Relaxed structures from a DFT study of these cases:
- a (111) superlattice of perovskite SrTiO3 and CaZrO3; 1 and 1 cation planes in turn, stress-free
- perovskite CaZrO3; stress-free

They can include metastable forms, forms that only their symmetry keeps from distorting, and reference structures, such as a clean host or a free molecule. Many lattices were held, and may come from another functional. Learned potentials proposed many of the starting structures, and made any amorphous part.

A crystal, started in the perovskite structure (CaSrTiZrO6), relaxed in PBEsol with the lattice free:
{"group": "Pc", "cell": {"a": 5.552, "b": 5.63, "c": 9.618, "beta": 125.03}, "sites": [["Ca", "2a", 0.4893, 0.2976, 0.9999], ["O", "2a", 0.0196, 0.4662, 0.287], ["O", "2a", 0.1018, 0.0356, 0.7959], ["O", "2a", 0.4291, 0.478, 0.7115], ["O", "2a", 0.4926, 0.0513, 0.204], ["O", "2a", 0.5597, 0.2746, 0.4921], ["O", "2a", 0.9185, 0.2334, 0.008], ["Sr", "2a", 0.0082, 0.2244, 0.5006], ["Ti", "2a", 0.2515, 0.2482, 0.2501], ["Zr", "2a", 0.7523, 0.2456, 0.7513]]}

A crystal, started in the perovskite structure (CaSrTiZrO6), relaxed in r2SCAN+rVV10 with the lattice free:
{"group": "Pc", "cell": {"a": 5.566, "b": 5.635, "c": 9.643, "beta": 125.05}, "sites": [["Ca", "2a", 0.4905, 0.2962, 0.9998], ["O", "2a", 0.0179, 0.4659, 0.2855], ["O", "2a", 0.1008, 0.0353, 0.7949], ["O", "2a", 0.4303, 0.4778, 0.7133], ["O", "2a", 0.4933, 0.0514, 0.205], ["O", "2a", 0.5576, 0.2734, 0.492], ["O", "2a", 0.9207, 0.2343, 0.0081], ["Sr", "2a", 0.0074, 0.2264, 0.5005], ["Ti", "2a", 0.2515, 0.2483, 0.2501], ["Zr", "2a", 0.7524, 0.2453, 0.7512]]}

A crystal, started in the perovskite structure (CaSrTiZrO6), relaxed in LDA with the lattice free:
{"group": "Pc", "cell": {"a": 5.499, "b": 5.584, "c": 9.525, "beta": 125.01}, "sites": [["Ca", "2a", 0.4884, 0.3003, 0.9998], ["O", "2a", 0.0202, 0.4655, 0.2882], ["O", "2a", 0.1054, 0.037, 0.7975], ["O", "2a", 0.4269, 0.4775, 0.7104], ["O", "2a", 0.4921, 0.0531, 0.2024], ["O", "2a", 0.5611, 0.2758, 0.4919], ["O", "2a", 0.9154, 0.2322, 0.0084], ["Sr", "2a", 0.0087, 0.2228, 0.5006], ["Ti", "2a", 0.2514, 0.248, 0.2499], ["Zr", "2a", 0.7527, 0.2452, 0.7515]]}
